Relaxed structures: R-3m SrSn2As2(0001) on Cmc21 Si2N2O(100)

7 cells of SrSn2As2(0001) on 4 of Si2N2O(100), with [5-4-10] along [010]; the film is strained by +0.1% and −1.9% in the plane and +1.2% along its normal. The learned potential PET-MAD placed the film on the substrate, for up to three pairs of terminations. DFT then relaxed up to 6 Å on each side of the interface, with the rest of the substrate held and the rest of the film rigid, and the same atoms of each slab alone.

The interface (28 As, 80 N, 40 O, 80 Si, 28 Sn and 14 Sr atoms), relaxed in r2SCAN+rVV10:
270
Lattice="0 10.9786 0 -9.6977 -5.4893 0 0 0 53.76" pbc="T T F"
O -9.358 -3.875 7.321
O -9.358 1.614 7.321
O -4.509 1.614 7.321
O -4.509 7.103 7.321
Si -9.64 -3.612 8.79
Si -9.64 1.877 8.79
Si -4.791 1.877 8.79
Si -4.791 7.366 8.79
Si -7.298 -1.996 9.348
Si -7.298 3.494 9.348
Si -2.449 3.494 9.348
Si -2.449 8.983 9.348
N -6.482 -3.425 9.362
N -8.938 -2.038 9.386
N -4.09 -2.038 9.386
N -6.482 2.065 9.362
N -1.633 2.065 9.362
N -8.938 3.452 9.386
N -4.09 3.452 9.386
N -1.633 7.554 9.362
N -6.495 -0.648 9.88
N -1.646 -0.648 9.88
N -6.495 4.841 9.88
N -1.646 4.841 9.88
N -8.952 -4.753 9.978
N -8.952 0.736 9.978
N -4.103 0.736 9.978
N -4.103 6.225 9.978
Si -9.667 -0.769 10.289
Si -4.818 -0.769 10.289
Si -7.286 0.851 10.28
Si -2.437 0.851 10.28
Si -9.667 4.72 10.289
Si -4.818 4.72 10.289
Si -7.286 6.34 10.28
Si -2.437 6.34 10.28
O -9.474 -1.169 11.854
O -4.625 -1.168 11.854
O -6.991 1.145 11.853
O -2.143 1.145 11.853
O -9.474 4.321 11.854
O -4.625 4.321 11.854
O -6.991 6.635 11.853
O -2.143 6.635 11.853
Si -4.85 -0.83 13.422
Si -7.274 0.83 13.422
Si -2.425 0.83 13.422
Si -4.85 4.659 13.422
Si -0.001 4.659 13.422
Si -7.274 6.319 13.422
Si -2.425 6.319 13.422
Si -0.001 10.149 13.422
N -8.948 -4.807 13.785
N -6.524 -0.682 13.785
N -1.675 -0.682 13.785
N -8.948 0.682 13.785
N -4.1 0.682 13.785
N -6.524 4.807 13.785
N -1.675 4.807 13.785
N -4.1 6.172 13.785
N -6.524 -3.427 14.362
N -8.948 -2.062 14.362
N -4.1 -2.062 14.362
N -6.524 2.062 14.362
N -1.675 2.062 14.362
N -8.948 3.427 14.362
N -4.1 3.427 14.362
N -1.675 7.551 14.362
Si -7.274 -1.915 14.724
Si -4.85 1.915 14.724
Si -0.001 1.915 14.724
Si -7.274 3.575 14.724
Si -2.425 3.575 14.724
Si -4.85 7.404 14.724
Si -0.001 7.404 14.724
Si -2.425 9.064 14.724
O -9.443 -3.915 16.292
O -7.019 -1.574 16.292
O -9.443 1.574 16.292
O -4.594 1.574 16.292
O -7.019 3.915 16.292
O -2.17 3.915 16.292
O -4.594 7.064 16.292
O -2.17 9.405 16.292
Si -7.274 -1.915 17.86
Si -4.85 1.915 17.86
Si -0.001 1.915 17.86
Si -7.274 3.575 17.86
Si -2.425 3.575 17.86
Si -4.85 7.404 17.86
Si -0.001 7.404 17.86
Si -2.425 9.064 17.86
N -6.524 -3.427 18.222
N -8.948 -2.062 18.222
N -4.1 -2.062 18.222
N -6.524 2.062 18.222
N -1.675 2.062 18.222
N -8.948 3.427 18.222
N -4.1 3.427 18.222
N -1.675 7.551 18.222
N -8.948 -4.807 18.799
N -6.524 -0.682 18.799
N -1.675 -0.682 18.799
N -8.948 0.682 18.799
N -4.1 0.682 18.799
N -6.524 4.807 18.799
N -1.675 4.807 18.799
N -4.1 6.172 18.799
Si -4.85 -0.83 19.161
Si -7.274 0.83 19.161
Si -2.425 0.83 19.161
Si -4.85 4.659 19.161
Si -0.001 4.659 19.161
Si -7.274 6.319 19.161
Si -2.425 6.319 19.161
Si -0.001 10.149 19.161
O -9.443 -1.17 20.729
O -4.594 -1.171 20.729
O -7.019 1.17 20.729
O -2.17 1.171 20.729
O -9.443 4.319 20.729
O -4.594 4.319 20.729
O -7.019 6.66 20.729
O -2.17 6.66 20.729
Si -4.85 -0.83 22.297
Si -7.274 0.83 22.297
Si -2.425 0.83 22.297
Si -4.85 4.659 22.297
Si -0.001 4.659 22.297
Si -7.274 6.319 22.297
Si -2.425 6.319 22.297
Si -0.001 10.149 22.297
N -8.948 -4.807 22.659
N -6.524 -0.682 22.659
N -1.675 -0.682 22.659
N -8.948 0.682 22.659
N -4.1 0.682 22.659
N -6.524 4.807 22.659
N -1.675 4.807 22.659
N -4.1 6.172 22.659
N -6.524 -3.427 23.236
N -8.948 -2.062 23.236
N -4.1 -2.062 23.236
N -6.524 2.062 23.236
N -1.675 2.062 23.236
N -8.948 3.427 23.236
N -4.1 3.427 23.236
N -1.675 7.551 23.236
Si -7.274 -1.915 23.598
Si -4.85 1.915 23.598
Si -0.001 1.915 23.598
Si -7.274 3.575 23.598
Si -2.425 3.575 23.598
Si -4.85 7.404 23.598
Si -0.001 7.404 23.598
Si -2.425 9.064 23.598
O -9.446 -3.92 25.149
O -7.005 -1.573 25.165
O -9.389 1.593 25.166
O -4.565 1.603 25.173
O -7.05 3.908 25.174
O -2.205 3.898 25.177
O -4.572 7.063 25.163
O -2.191 9.409 25.159
Si -7.261 -1.943 26.727
Si -9.673 1.847 26.747
Si -4.831 1.907 26.745
Si -0.004 1.922 26.706
Si -7.261 3.551 26.742
Si -4.836 7.354 26.738
Si -2.398 8.997 26.71
Si -2.418 3.568 26.757
N -1.661 7.484 27.017
N -6.506 -3.458 27.073
N -8.932 -2.082 27.092
N -4.066 -2.117 27.142
N -6.509 2.036 27.08
N -1.675 2.038 27.099
N -8.919 3.362 27.193
N -4.09 3.413 27.188
N -8.943 -4.839 27.564
N -1.643 -0.747 27.619
N -6.48 -0.726 27.68
N -8.917 0.631 27.694
N -4.07 0.656 27.667
N -6.523 4.798 27.667
N -1.643 4.778 27.679
N -4.069 6.122 27.666
Si -4.808 -0.853 28.046
Si -2.378 0.765 28.041
Si -9.683 4.667 28.011
Si -7.296 6.316 28.029
Si -2.384 6.287 28.036
Si -7.244 0.798 28.063
Si -4.876 4.649 28.147
Si -9.673 -0.897 28.188
O -2.082 0.866 29.613
O -6.935 1.086 29.616
O -7.234 6.593 29.605
O -2.14 6.739 29.553
Sn -5.803 2.64 30.316
Sn -8.323 -1.657 30.491
Sn -2.354 2.766 30.625
Sn -9.492 5.09 30.686
Sn -4.18 -1.078 30.751
Sn -5.497 5.991 30.758
Sn -1.442 6.599 31.412
As -1.806 9.191 31.932
As -0.133 1.944 31.979
As -7.232 4.287 32.026
As -8.788 0.474 32.149
As -4.389 1.21 32.106
As -5.642 -2.733 32.203
As -3.205 5.069 32.456
Sr -6.382 -0.34 34.011
Sr -7.623 -4.247 34.089
Sr -2.133 0.48 34.104
Sr -9.094 2.789 34.11
Sr -0.778 4.288 34.148
Sr -4.973 3.527 34.186
Sr -3.519 7.508 34.269
As -8.172 -1.905 36.121
As -4.016 -1.121 36.121
As -6.787 2.016 36.121
As -2.63 2.8 36.121
As -9.557 5.153 36.121
As -5.401 5.937 36.121
As -1.245 6.721 36.121
Sn -5.864 -2.689 37.491
Sn -8.634 0.448 37.491
Sn -4.478 1.232 37.491
Sn -0.322 2.016 37.491
Sn -7.249 4.368 37.491
Sn -3.093 5.153 37.491
Sn -1.708 9.074 37.491
Sn -7.717 -4.249 39.764
Sn -6.332 -0.328 39.764
Sn -2.176 0.456 39.764
Sn -9.103 2.809 39.764
Sn -4.947 3.593 39.764
Sn -0.79 4.377 39.764
Sn -3.561 7.514 39.764
As -8.178 -1.895 41.138
As -4.022 -1.111 41.138
As -6.793 2.026 41.138
As -2.637 2.81 41.138
As -9.564 5.162 41.138
As -5.407 5.946 41.138
As -1.251 6.731 41.138
Sr -5.873 -2.667 43.129
Sr -8.644 0.469 43.129
Sr -4.488 1.254 43.129
Sr -0.332 2.038 43.129
Sr -7.259 4.39 43.129
Sr -3.103 5.175 43.129
Sr -1.717 9.095 43.129
As -7.727 -4.226 45.072
As -6.342 -0.305 45.072
As -2.186 0.48 45.072
As -9.112 2.832 45.072
As -4.956 3.616 45.072
As -0.8 4.4 45.072
As -3.571 7.537 45.072
Sn -8.192 -1.869 46.475
Sn -4.036 -1.084 46.475
Sn -6.807 2.052 46.475
Sn -2.651 2.837 46.475
Sn -9.578 5.189 46.475
Sn -5.422 5.973 46.475
Sn -1.265 6.758 46.475

The strained slab of R-3m SrSn2As2(0001) alone (28 As, 28 Sn and 14 Sr atoms), relaxed in r2SCAN+rVV10:
70
Lattice="0 10.9786 0 -9.6977 -5.4893 0 0 0 28.8" pbc="T T F"
Sn -8.324 -1.752 6.523
Sn -4.168 -0.968 6.523
Sn -6.939 2.169 6.523
Sn -2.783 2.953 6.523
Sn -5.553 6.09 6.523
Sn -1.397 6.874 6.523
Sn -0.012 10.795 6.523
As -6.019 -2.53 7.928
As -8.79 0.607 7.928
As -4.634 1.391 7.928
As -0.478 2.175 7.928
As -7.405 4.528 7.928
As -3.249 5.312 7.928
As -1.863 9.233 7.928
Sr -7.874 -4.085 9.902
Sr -6.488 -0.164 9.902
Sr -2.332 0.62 9.902
Sr -9.259 2.973 9.902
Sr -5.103 3.757 9.902
Sr -0.947 4.541 9.902
Sr -3.717 7.678 9.902
As -8.342 -1.719 11.892
As -4.186 -0.935 11.892
As -6.956 2.201 11.892
As -2.8 2.986 11.892
As -5.571 6.122 11.892
As -1.415 6.907 11.892
As -0.029 10.828 11.892
Sn -6.034 -2.504 13.262
Sn -8.804 0.633 13.262
Sn -4.648 1.417 13.262
Sn -0.492 2.201 13.262
Sn -7.419 4.554 13.262
Sn -3.263 5.338 13.262
Sn -1.877 9.259 13.262
Sn -7.887 -4.063 15.535
Sn -6.502 -0.142 15.535
Sn -2.346 0.642 15.535
Sn -9.273 2.994 15.535
Sn -5.116 3.778 15.535
Sn -0.96 4.563 15.535
Sn -3.731 7.699 15.535
As -8.348 -1.71 16.908
As -4.192 -0.926 16.908
As -6.963 2.211 16.908
As -2.807 2.995 16.908
As -5.577 6.132 16.908
As -1.421 6.916 16.908
As -0.036 10.837 16.908
Sr -6.043 -2.482 18.9
Sr -8.814 0.655 18.9
Sr -4.658 1.439 18.9
Sr -0.502 2.223 18.9
Sr -7.429 4.576 18.9
Sr -3.273 5.36 18.9
Sr -1.887 9.281 18.9
As -7.897 -4.04 20.843
As -6.511 -0.119 20.843
As -2.355 0.665 20.843
As -9.282 3.017 20.843
As -5.126 3.802 20.843
As -0.97 4.586 20.843
As -3.741 7.723 20.843
Sn -8.362 -1.683 22.246
Sn -4.206 -0.899 22.246
Sn -6.977 2.238 22.246
Sn -2.821 3.022 22.246
Sn -5.591 6.159 22.246
Sn -1.435 6.943 22.246
Sn -0.05 10.864 22.246
